Relaxed structures from a DFT study of SiH2SiH2 adsorbed on Si-terminated C49-TiSi2(021) (axes a < c < b)

They can include metastable forms and reference structures, such as a clean host or a free molecule. Learned potentials proposed many of the starting structures, and made any amorphous part.

A slab (H4Si62Ti30), relaxed in rev-vdW-DF2 with the first 50 atoms held:
96
Lattice="11.7086 0 0 -1.6479 11.592 0 0 0 25" pbc="T T F"
Si 1.822 2.099 6
Si 10.859 4.418 6
Si 8.188 6.736 6
Si 5.517 9.055 6
Si 2.845 11.373 6
Si 8.806 2.053 6.371
Si 6.135 4.371 6.371
Si 3.464 6.689 6.371
Si 0.793 9.008 6.371
Si 9.83 11.326 6.371
Ti 7.108 0.096 7.026
Ti 4.437 2.414 7.026
Ti 1.766 4.732 7.026
Ti -0.906 7.051 7.026
Ti 8.132 9.369 7.026
Ti 11.299 2.226 7.299
Ti 8.627 4.544 7.299
Ti 5.956 6.863 7.299
Ti 3.285 9.181 7.299
Ti 0.614 11.499 7.299
Si 9.6 0.269 7.954
Si 6.929 2.587 7.954
Si 4.258 4.906 7.954
Si 1.586 7.224 7.954
Si -1.085 9.543 7.954
Si 4.876 0.222 8.325
Si 2.205 2.541 8.325
Si -0.466 4.859 8.325
Si 8.571 7.177 8.325
Si 5.9 9.496 8.325
Si 0.732 0.844 9.162
Si 9.77 3.162 9.162
Si 7.098 5.481 9.162
Si 4.427 7.799 9.162
Si 1.756 10.117 9.162
Si 7.717 0.797 9.533
Si 5.045 3.115 9.533
Si 2.374 5.434 9.533
Si -0.297 7.752 9.533
Si 8.74 10.07 9.533
Ti 3.347 1.158 10.188
Ti 0.676 3.477 10.188
Ti 9.713 5.795 10.188
Ti 7.042 8.114 10.188
Ti 4.371 10.432 10.188
Ti 10.209 0.97 10.46
Ti 7.538 3.289 10.46
Ti 4.866 5.607 10.46
Ti 2.195 7.926 10.46
Ti -0.476 10.244 10.46
Si 5.846 1.336 11.136
Si 3.171 3.654 11.133
Si 0.5 5.976 11.136
Si 9.546 8.297 11.151
Si 6.871 10.618 11.151
Si 1.142 1.316 11.5
Si 10.176 3.625 11.497
Si 7.483 5.91 11.474
Si 4.798 8.24 11.474
Si 2.157 10.585 11.497
Si 8.71 1.916 12.323
Si 6.026 4.229 12.318
Si 3.339 6.561 12.318
Si 0.671 8.893 12.323
Si 9.732 11.214 12.319
Si 3.927 1.828 12.806
Si 1.257 4.145 12.806
Si 10.301 6.467 12.842
Si 7.62 8.779 12.823
Si 4.953 11.109 12.842
Ti 11.252 2.19 13.317
Ti 8.587 4.456 13.315
Ti 5.875 6.769 13.27
Ti 3.203 9.129 13.315
Ti 0.585 11.448 13.317
Ti 6.464 2.046 13.615
Ti 3.791 4.368 13.611
Ti 1.116 6.688 13.615
Ti 10.161 9.044 13.666
Ti 7.524 11.333 13.666
Si 8.33 6.888 14.258
Si 5.646 9.216 14.258
Si 4.778 0.14 14.369
Si 2.128 2.452 14.367
Si -0.534 4.75 14.369
Si 8.9 2.183 14.629
Si 6.229 4.48 14.631
Si 3.559 6.798 14.631
Si 0.909 9.119 14.629
Si 10.009 11.533 14.604
H 10.06 9.074 15.657
H 7.565 11.239 15.657
Si 8.755 8.288 16.044
Si 6.972 9.835 16.045
H 9.174 7.668 17.34
H 6.298 10.161 17.341

A slab (H4Si62Ti30), relaxed in rev-vdW-DF2 with the first 50 atoms held:
96
Lattice="11.7086 0 0 -1.6479 11.592 0 0 0 25" pbc="T T F"
Si 1.822 2.099 6
Si 10.859 4.418 6
Si 8.188 6.736 6
Si 5.517 9.055 6
Si 2.845 11.373 6
Si 8.806 2.053 6.371
Si 6.135 4.371 6.371
Si 3.464 6.689 6.371
Si 0.793 9.008 6.371
Si 9.83 11.326 6.371
Ti 7.108 0.096 7.026
Ti 4.437 2.414 7.026
Ti 1.766 4.732 7.026
Ti -0.906 7.051 7.026
Ti 8.132 9.369 7.026
Ti 11.299 2.226 7.299
Ti 8.627 4.544 7.299
Ti 5.956 6.863 7.299
Ti 3.285 9.181 7.299
Ti 0.614 11.499 7.299
Si 9.6 0.269 7.954
Si 6.929 2.587 7.954
Si 4.258 4.906 7.954
Si 1.586 7.224 7.954
Si -1.085 9.543 7.954
Si 4.876 0.222 8.325
Si 2.205 2.541 8.325
Si -0.466 4.859 8.325
Si 8.571 7.177 8.325
Si 5.9 9.496 8.325
Si 0.732 0.844 9.162
Si 9.77 3.162 9.162
Si 7.098 5.481 9.162
Si 4.427 7.799 9.162
Si 1.756 10.117 9.162
Si 7.717 0.797 9.533
Si 5.045 3.115 9.533
Si 2.374 5.434 9.533
Si -0.297 7.752 9.533
Si 8.74 10.07 9.533
Ti 3.347 1.158 10.188
Ti 0.676 3.477 10.188
Ti 9.713 5.795 10.188
Ti 7.042 8.114 10.188
Ti 4.371 10.432 10.188
Ti 10.209 0.97 10.46
Ti 7.538 3.289 10.46
Ti 4.866 5.607 10.46
Ti 2.195 7.926 10.46
Ti -0.476 10.244 10.46
Si 5.845 1.336 11.134
Si 3.173 3.654 11.127
Si 0.502 5.978 11.142
Si 9.543 8.3 11.137
Si 6.861 10.62 11.13
Si 1.132 1.324 11.485
Si 10.178 3.622 11.506
Si 7.474 5.921 11.481
Si 4.837 8.26 11.49
Si 2.164 10.585 11.51
Si 8.707 1.924 12.316
Si 6.021 4.25 12.327
Si 3.341 6.577 12.325
Si 9.736 11.204 12.323
Si 0.704 8.892 12.378
Si 3.935 1.836 12.798
Si 1.27 4.137 12.786
Si 10.286 6.46 12.818
Si 7.621 8.806 12.807
Si 4.948 11.11 12.812
Ti 11.26 2.141 13.323
Ti 8.571 4.463 13.316
Ti 5.867 6.813 13.315
Ti 3.304 9.117 13.311
Ti 0.548 11.525 13.291
Ti 6.464 2.058 13.613
Ti 3.784 4.374 13.613
Ti 10.182 8.998 13.598
Ti 7.491 11.312 13.611
Ti 1.081 6.672 13.651
Si 8.319 6.973 14.229
Si 2.129 2.455 14.346
Si -0.595 4.621 14.254
Si 4.788 0.151 14.381
Si 5.808 9.411 14.354
Si 8.887 2.124 14.632
Si 6.216 4.483 14.643
Si 3.538 6.789 14.638
Si 9.932 11.411 14.639
Si 1.145 9.455 14.674
H 0.336 6.438 15.461
Si -0.036 7.924 15.913
Si 9.296 7.709 16.21
H 8.679 8.829 16.976
H 9.376 6.496 17.093
H 0.517 7.969 17.305
